Relaxed structures: Pm-3m Rb3AuO(100) on Pm-3m SrTiO3(100)

2 cells of Rb3AuO(100) on 4 of SrTiO3(100), with [001] along [011]; the film is strained by +1.0% and +1.0% in the plane and −0.1% along its normal. The learned potential PET-MAD placed the film on the substrate, for up to three pairs of terminations. DFT then relaxed up to 6 Å on each side of the interface, with the rest of the substrate held and the rest of the film rigid, and the same atoms of each slab alone.

The interface (10 Au, 70 O, 30 Rb, 20 Sr and 20 Ti atoms), relaxed in r2SCAN+rVV10:
150
Lattice="3.902 3.902 0 -7.804 7.804 0 0 0 60.48" pbc="T T F"
O 1.948 1.948 7.035
O -1.954 5.85 7.035
O 1.948 5.85 7.035
O -1.954 9.752 7.035
Sr -3.898 3.904 7.244
Sr 0.004 3.904 7.244
Sr -7.8 7.806 7.244
Sr -3.898 7.806 7.244
Ti -1.95 1.952 8.935
Ti 1.952 1.952 8.935
Ti -5.852 5.854 8.935
Ti -1.95 5.854 8.935
O -0.001 1.949 8.981
O -1.952 3.9 8.98
O 1.95 3.9 8.98
O -3.903 5.851 8.981
O -0.001 5.851 8.981
O -5.854 7.802 8.98
O -1.952 7.802 8.98
O -3.903 9.753 8.981
O 1.95 1.949 10.947
O -1.952 5.851 10.947
O 1.95 5.851 10.947
O -1.952 9.753 10.947
Sr 0.002 0.001 10.989
Sr -3.9 3.903 10.989
Sr 0.002 3.903 10.989
Sr -3.9 7.805 10.989
Ti -1.951 1.951 12.882
O 0 1.951 12.882
Ti 1.951 1.951 12.882
O -1.951 3.902 12.882
O 1.951 3.902 12.882
Ti -5.853 5.853 12.882
O -3.902 5.853 12.882
Ti -1.951 5.853 12.882
O 0 5.853 12.882
O -5.853 7.804 12.882
O -1.951 7.804 12.882
O -3.902 9.755 12.882
Sr 0 0 14.833
O -1.951 1.951 14.833
O 1.951 1.951 14.833
Sr -3.902 3.902 14.833
Sr 0 3.902 14.833
O -5.853 5.853 14.833
O -1.951 5.853 14.833
Sr -3.902 7.804 14.833
Ti -1.951 1.951 16.784
O 0 1.951 16.784
Ti 1.951 1.951 16.784
O -1.951 3.902 16.784
O 1.951 3.902 16.784
Ti -5.853 5.853 16.784
O -3.902 5.853 16.784
Ti -1.951 5.853 16.784
O 0 5.853 16.784
O -5.853 7.804 16.784
O -1.951 7.804 16.784
O -3.902 9.755 16.784
Sr 0 0 18.735
O -1.951 1.951 18.735
O 1.951 1.951 18.735
Sr -3.902 3.902 18.735
Sr 0 3.902 18.735
O -5.853 5.853 18.735
O -1.951 5.853 18.735
Sr -3.902 7.804 18.735
Ti -1.95 5.843 20.637
Ti 1.961 5.837 20.637
Ti -1.965 9.755 20.643
O -0.019 2.097 20.694
O -2.088 3.916 20.665
O 2.08 3.929 20.705
O -0.003 5.732 20.67
O -3.893 5.986 20.698
O -5.982 7.79 20.697
O -1.811 7.802 20.681
O -3.886 9.622 20.687
Ti -5.854 9.743 20.771
O -2.013 2.027 22.643
O 1.943 1.962 22.618
O -1.911 5.831 22.65
O -1.928 9.718 22.636
Sr 0.066 3.844 22.729
Sr -3.9 3.901 22.67
Sr -3.957 7.85 22.748
Sr -3.9 11.701 22.787
Ti -1.962 1.967 24.449
Ti -1.951 5.856 24.448
Ti -1.908 9.706 24.445
O -0.073 1.972 24.619
O 1.921 3.985 24.616
O -3.899 5.857 24.583
O -5.865 7.766 24.594
O -1.971 7.806 24.609
O -3.864 9.786 24.594
O -1.95 3.946 24.71
O -0.029 5.887 24.709
Ti -5.79 9.69 24.864
O 1.909 1.997 26.602
Rb -0.001 3.914 26.726
Rb -7.714 7.718 26.76
Rb -2.244 6.184 28.869
Au -1.934 1.948 29.13
Rb -5.374 9.285 29.154
Au -5.834 5.85 29.551
Rb 0.007 3.913 31.45
O -1.975 5.904 31.482
Rb -3.807 3.831 31.627
Rb -0.075 0.092 31.726
O 1.953 1.967 31.7
Rb -3.881 7.798 31.989
Au -1.945 1.961 34.37
Rb 1.957 1.961 34.37
Au -5.847 5.863 34.37
Rb -1.945 5.863 34.37
Rb 0.006 0.01 37.097
O 1.957 1.961 37.097
Rb -3.896 3.912 37.097
Rb 0.006 3.912 37.097
O -1.945 5.863 37.097
Rb -3.896 7.814 37.097
Au -1.945 1.961 39.824
Rb 1.957 1.961 39.824
Au -5.847 5.863 39.824
Rb -1.945 5.863 39.824
Rb 0.006 0.01 42.551
O 1.957 1.961 42.551
Rb -3.896 3.912 42.551
Rb 0.006 3.912 42.551
O -1.945 5.863 42.551
Rb -3.896 7.814 42.551
Au -1.945 1.961 45.278
Rb 1.957 1.961 45.278
Au -5.847 5.863 45.278
Rb -1.945 5.863 45.278
Rb -0.001 3.921 47.684
Rb -7.752 7.777 47.873
O -1.937 5.867 48.025
O 1.94 1.99 48.055
Rb -3.985 4.009 48.093
Rb -3.878 7.796 48.158
Au -1.834 1.855 50.273
Rb 1.766 2.152 50.597
Au -6.07 6.09 50.614
Rb -1.374 5.296 50.662
Rb -3.758 7.667 52.87
O -2.048 5.955 53.103
Rb -3.493 3.51 53.423

The strained slab of Pm-3m Rb3AuO(100) alone (10 Au, 10 O and 30 Rb atoms), relaxed in r2SCAN+rVV10:
50
Lattice="3.902 3.902 0 -7.804 7.804 0 0 0 40.32" pbc="T T F"
Rb -7.432 7.441 6.57
O 1.834 2.071 6.91
Rb 0.131 3.777 7.128
Rb -5.287 9.201 9.311
Au -2.194 2.203 9.38
Rb -2.152 6.064 9.403
Au -5.748 5.759 9.742
Rb -0.102 0.114 11.847
Rb 0.009 3.901 11.804
O -1.977 5.892 11.947
O 1.945 1.97 11.982
Rb -3.869 3.88 12.108
Rb -3.924 7.835 12.294
Au -1.962 1.969 14.706
Rb 1.94 1.969 14.706
Au -5.864 5.871 14.706
Rb -1.962 5.871 14.706
Rb -0.011 0.018 17.433
O 1.94 1.969 17.433
Rb -3.913 3.92 17.433
Rb -0.011 3.92 17.433
O -1.962 5.871 17.433
Rb -3.913 7.822 17.433
Au -1.962 1.969 20.16
Rb 1.94 1.969 20.16
Au -5.864 5.871 20.16
Rb -1.962 5.871 20.16
Rb -0.011 0.018 22.887
O 1.94 1.969 22.887
Rb -3.913 3.92 22.887
Rb -0.011 3.92 22.887
O -1.962 5.871 22.887
Rb -3.913 7.822 22.887
Au -1.962 1.969 25.614
Rb 1.94 1.969 25.614
Au -5.864 5.871 25.614
Rb -1.962 5.871 25.614
Rb -0.018 3.929 28.02
Rb -7.769 7.785 28.209
O 1.924 1.998 28.391
Rb -4.001 4.018 28.429
O -1.953 5.876 28.361
Rb -3.894 7.804 28.494
Au -1.85 1.864 30.609
Rb 1.75 2.16 30.933
Au -6.086 6.098 30.949
Rb -1.391 5.304 30.998
Rb -3.774 7.675 33.206
O -2.064 5.963 33.438
Rb -3.51 3.518 33.759

The interface (10 Au, 70 O, 30 Rb, 20 Sr and 20 Ti atoms), relaxed in r2SCAN+rVV10:
150
Lattice="3.902 3.902 0 -7.804 7.804 0 0 0 60.48" pbc="T T F"
O 0.046 1.98 6.776
O -1.913 3.937 6.77
O 1.989 3.937 6.77
O -3.856 5.881 6.776
O 0.046 5.881 6.776
O -5.815 7.839 6.77
O -1.913 7.839 6.77
O -3.856 9.783 6.776
Ti 1.89 1.905 6.864
Ti -2.012 5.806 6.864
Ti 1.89 5.806 6.864
Ti -2.012 9.708 6.864
Sr -0.035 3.886 8.604
Sr 3.867 3.886 8.604
Sr -3.937 7.787 8.604
Sr -0.035 7.787 8.604
O -1.932 1.957 8.704
O -5.834 5.859 8.704
O -1.932 5.859 8.704
O -5.834 9.761 8.704
Ti 1.908 1.948 10.672
O 0.022 1.952 10.654
O -1.923 3.902 10.655
O 1.979 3.902 10.655
Ti -1.994 5.85 10.672
Ti 1.908 5.85 10.672
O -3.88 5.854 10.654
O 0.022 5.854 10.654
O -5.825 7.804 10.655
O -1.923 7.804 10.655
O -3.88 9.756 10.654
Ti -1.994 9.752 10.672
Sr 0 0 12.594
O -1.951 1.951 12.594
O 1.951 1.951 12.594
Sr -3.902 3.902 12.594
Sr 0 3.902 12.594
O -5.853 5.853 12.594
O -1.951 5.853 12.594
Sr -3.902 7.804 12.594
Ti -1.951 1.951 14.545
O 0 1.951 14.545
Ti 1.951 1.951 14.545
O -1.951 3.902 14.545
O 1.951 3.902 14.545
Ti -5.853 5.853 14.545
O -3.902 5.853 14.545
Ti -1.951 5.853 14.545
O 0 5.853 14.545
O -5.853 7.804 14.545
O -1.951 7.804 14.545
O -3.902 9.755 14.545
Sr 0 0 16.496
O -1.951 1.951 16.496
O 1.951 1.951 16.496
Sr -3.902 3.902 16.496
Sr 0 3.902 16.496
O -5.853 5.853 16.496
O -1.951 5.853 16.496
Sr -3.902 7.804 16.496
Ti -1.951 1.951 18.447
O 0 1.951 18.447
Ti 1.951 1.951 18.447
O -1.951 3.902 18.447
O 1.951 3.902 18.447
Ti -5.853 5.853 18.447
O -3.902 5.853 18.447
Ti -1.951 5.853 18.447
O 0 5.853 18.447
O -5.853 7.804 18.447
O -1.951 7.804 18.447
O -3.902 9.755 18.447
Sr -0.007 3.908 20.339
Sr -0.009 7.811 20.342
Sr -3.895 11.697 20.342
O -1.95 1.951 20.372
O -5.869 5.87 20.406
O -1.955 5.857 20.38
Sr -3.901 7.801 20.379
O -5.83 9.731 20.401
O -0.001 1.946 22.304
O -1.95 3.895 22.312
O 1.955 3.904 22.303
O -3.899 5.836 22.346
O 0.008 5.853 22.311
Ti 1.946 5.855 22.344
O -1.934 7.801 22.343
Ti -1.978 5.877 22.39
O -5.864 7.809 22.417
Ti -5.842 9.74 22.392
Ti -1.949 9.748 22.432
O -3.907 9.767 22.414
Sr -0.02 3.92 24.006
Sr 3.848 3.951 24.028
Sr 0.042 7.757 24.046
O -1.939 1.939 24.287
O 1.838 2.068 24.329
O -1.894 5.8 24.283
O -1.9 9.7 24.328
Sr -3.889 7.786 24.357
O -4.12 8.011 26.723
Rb 1.929 1.962 27.042
Rb -1.782 9.575 26.998
Rb -3.442 7.33 29.209
Au 3.721 4.066 29.336
Rb -0.268 4.15 29.298
Au 0.033 7.753 29.739
Rb 1.928 1.95 31.708
O -0.06 3.941 31.838
Rb -2.075 9.858 31.845
O -3.939 7.819 31.872
Rb 1.97 5.813 32.005
Rb -2.006 5.883 32.2
Rb -0.039 3.917 34.605
Au 3.863 3.917 34.605
Rb -3.941 7.819 34.605
Au -0.039 7.819 34.605
Rb 1.912 1.966 37.332
O -0.039 3.917 37.332
Rb -1.99 5.869 37.332
Rb 1.912 5.869 37.332
O -3.941 7.819 37.332
Rb -1.99 9.771 37.332
Rb -0.039 3.917 40.059
Au 3.863 3.917 40.059
Rb -3.941 7.819 40.059
Au -0.039 7.819 40.059
Rb 1.912 1.966 42.786
O -0.039 3.917 42.786
Rb -1.99 5.869 42.786
Rb 1.912 5.869 42.786
O -3.941 7.819 42.786
Rb -1.99 9.771 42.786
Rb -0.039 3.917 45.513
Au 3.863 3.917 45.513
Rb -3.941 7.819 45.513
Au -0.039 7.819 45.513
Rb 1.905 1.976 47.919
Rb -1.944 9.733 48.108
O -0.03 3.922 48.26
Rb 1.824 5.966 48.328
O -3.958 7.848 48.29
Rb -1.972 5.851 48.393
Au -3.829 11.616 50.509
Rb -4.131 8.011 50.832
Au -0.261 8.046 50.849
Rb 0.532 3.351 50.897
Rb -1.851 5.721 53.105
O -0.142 4.01 53.338
Rb 2.315 5.466 53.658

The interface (10 Au, 70 O, 30 Rb, 20 Sr and 20 Ti atoms), relaxed in r2SCAN+rVV10:
150
Lattice="3.902 3.902 0 -7.804 7.804 0 0 0 60.48" pbc="T T F"
Ti 1.89 1.905 6.645
O 0.046 1.98 6.557
O -1.913 3.937 6.551
O 1.989 3.937 6.551
Ti -2.012 5.806 6.645
Ti 1.89 5.806 6.645
O -3.856 5.881 6.557
O 0.046 5.881 6.557
O -5.815 7.839 6.551
O -1.913 7.839 6.551
Ti -2.012 9.708 6.645
O -3.856 9.783 6.557
Sr -0.035 3.886 8.385
Sr 3.867 3.886 8.385
Sr -3.937 7.787 8.385
Sr -0.035 7.787 8.385
O -1.932 1.957 8.485
O -5.834 5.859 8.485
O -1.932 5.859 8.485
O -5.834 9.761 8.485
O 0.022 1.952 10.435
O -1.923 3.902 10.436
O 1.979 3.902 10.436
O -3.88 5.854 10.435
O 0.022 5.854 10.435
O -5.825 7.804 10.436
O -1.923 7.804 10.436
O -3.88 9.756 10.435
Ti 1.908 1.948 10.453
Ti -1.994 5.85 10.453
Ti 1.908 5.85 10.453
Ti -1.994 9.752 10.453
Sr 0 0 12.375
O -1.951 1.951 12.375
O 1.951 1.951 12.375
Sr -3.902 3.902 12.375
Sr 0 3.902 12.375
O -5.853 5.853 12.375
O -1.951 5.853 12.375
Sr -3.902 7.804 12.375
Ti -1.951 1.951 14.326
O 0 1.951 14.326
Ti 1.951 1.951 14.326
O -1.951 3.902 14.326
O 1.951 3.902 14.326
Ti -5.853 5.853 14.326
O -3.902 5.853 14.326
Ti -1.951 5.853 14.326
O 0 5.853 14.326
O -5.853 7.804 14.326
O -1.951 7.804 14.326
O -3.902 9.755 14.326
Sr 0 0 16.277
O -1.951 1.951 16.277
O 1.951 1.951 16.277
Sr -3.902 3.902 16.277
Sr 0 3.902 16.277
O -5.853 5.853 16.277
O -1.951 5.853 16.277
Sr -3.902 7.804 16.277
Ti -1.951 1.951 18.228
O 0 1.951 18.228
Ti 1.951 1.951 18.228
O -1.951 3.902 18.228
O 1.951 3.902 18.228
Ti -5.853 5.853 18.228
O -3.902 5.853 18.228
Ti -1.951 5.853 18.228
O 0 5.853 18.228
O -5.853 7.804 18.228
O -1.951 7.804 18.228
O -3.902 9.755 18.228
Sr -3.898 3.897 20.132
Sr 0.001 3.904 20.133
Sr -7.802 7.801 20.118
Sr -3.9 7.802 20.125
O 1.952 1.954 20.168
O -1.935 5.84 20.172
O 1.937 5.862 20.18
O -1.961 9.761 20.161
O 0.003 1.946 22.11
O 1.953 3.901 22.127
O -3.907 5.846 22.099
O -5.85 7.804 22.117
O -1.952 7.806 22.104
O -3.906 9.752 22.123
Ti -1.941 1.954 22.184
O -1.946 3.901 22.169
Ti -1.948 5.85 22.184
O 0.005 5.859 22.182
Ti -1.934 9.736 22.157
Ti -5.852 9.753 22.164
Sr -7.767 7.767 23.799
Sr 0.019 3.911 23.901
Sr -3.899 7.793 23.862
Sr -0.009 7.81 23.933
O -1.889 1.92 24.104
O 1.934 1.945 24.092
O -2.029 5.915 24.064
O -1.952 9.754 24.064
Rb -1.107 1.52 26.86
Au -0.67 4.993 26.945
Rb -2.868 7.177 28.778
Rb -3.008 3.428 29.245
O -0.907 1.309 29.431
O -4.902 5.312 29.459
Rb 0.878 3.431 29.739
Rb -6.778 7.194 29.932
Rb -4.78 5.15 32.136
Rb -1.107 1.508 32.189
Au -0.991 5.285 32.206
Au -4.985 9.296 32.301
O -1.023 1.421 34.877
Rb -2.974 3.372 34.877
Rb 0.928 3.372 34.877
O -4.925 5.322 34.877
Rb -6.876 7.274 34.877
Rb -2.974 7.274 34.877
Rb -1.023 1.421 37.604
Rb -4.925 5.322 37.604
Au -1.023 5.322 37.604
Au -4.925 9.225 37.604
O -1.023 1.421 40.331
Rb -2.974 3.372 40.331
Rb 0.928 3.372 40.331
O -4.925 5.322 40.331
Rb -6.876 7.274 40.331
Rb -2.974 7.274 40.331
Rb -1.023 1.421 43.058
Rb -4.925 5.322 43.058
Au -1.023 5.322 43.058
Au -4.925 9.225 43.058
O -1.023 1.421 45.785
Rb -2.974 3.372 45.785
Rb 0.928 3.372 45.785
O -4.925 5.322 45.785
Rb -6.876 7.274 45.785
Rb -2.974 7.274 45.785
Au -1.095 5.385 48.366
Rb -0.888 1.259 48.516
Rb -5.002 5.389 48.477
Au -4.885 9.175 48.499
Rb -2.897 3.274 50.679
Rb -3.001 7.298 50.926
O -1.018 1.429 51.194
O -4.779 5.176 51.327
Rb -6.919 7.311 51.393
Rb 1.027 3.276 51.903
Au -4.507 8.804 53.635
Rb -4.993 5.386 53.863

The strained slab of Pm-3m Rb3AuO(100) alone (10 Au, 10 O and 30 Rb atoms), relaxed in r2SCAN+rVV10:
50
Lattice="3.902 3.902 0 -7.804 7.804 0 0 0 40.32" pbc="T T F"
Rb -1.08 1.51 6.632
Au -0.603 4.938 6.856
Rb -2.895 7.216 8.608
Rb -3.026 3.445 9.08
O -0.875 1.304 9.169
O -4.925 5.347 9.302
Rb 0.902 3.427 9.575
Rb -6.793 7.192 9.822
Rb -1.097 1.527 12
Rb -4.783 5.142 11.971
Au -0.987 5.277 11.992
Au -4.999 9.3 12.13
O -1.03 1.426 14.702
Rb -2.981 3.377 14.702
Rb 0.921 3.377 14.702
O -4.932 5.328 14.702
Rb -6.883 7.279 14.702
Rb -2.981 7.279 14.702
Rb -1.03 1.426 17.429
Rb -4.932 5.328 17.429
Au -1.03 5.328 17.429
Au -4.932 9.23 17.429
O -1.03 1.426 20.156
Rb -2.981 3.377 20.156
Rb 0.921 3.377 20.156
O -4.932 5.328 20.156
Rb -6.883 7.279 20.156
Rb -2.981 7.279 20.156
Rb -1.03 1.426 22.883
Rb -4.932 5.328 22.883
Au -1.03 5.328 22.883
Au -4.932 9.23 22.883
O -1.03 1.426 25.61
Rb -2.981 3.377 25.61
Rb 0.921 3.377 25.61
O -4.932 5.328 25.61
Rb -6.883 7.279 25.61
Rb -2.981 7.279 25.61
Au -1.102 5.391 28.191
Rb -0.895 1.264 28.341
Rb -5.008 5.395 28.302
Au -4.891 9.18 28.324
Rb -2.903 3.279 30.504
Rb -3.007 7.304 30.751
O -1.025 1.435 31.019
O -4.785 5.182 31.152
Rb -6.926 7.316 31.218
Rb 1.021 3.282 31.727
Au -4.514 8.81 33.46
Rb -5 5.391 33.688
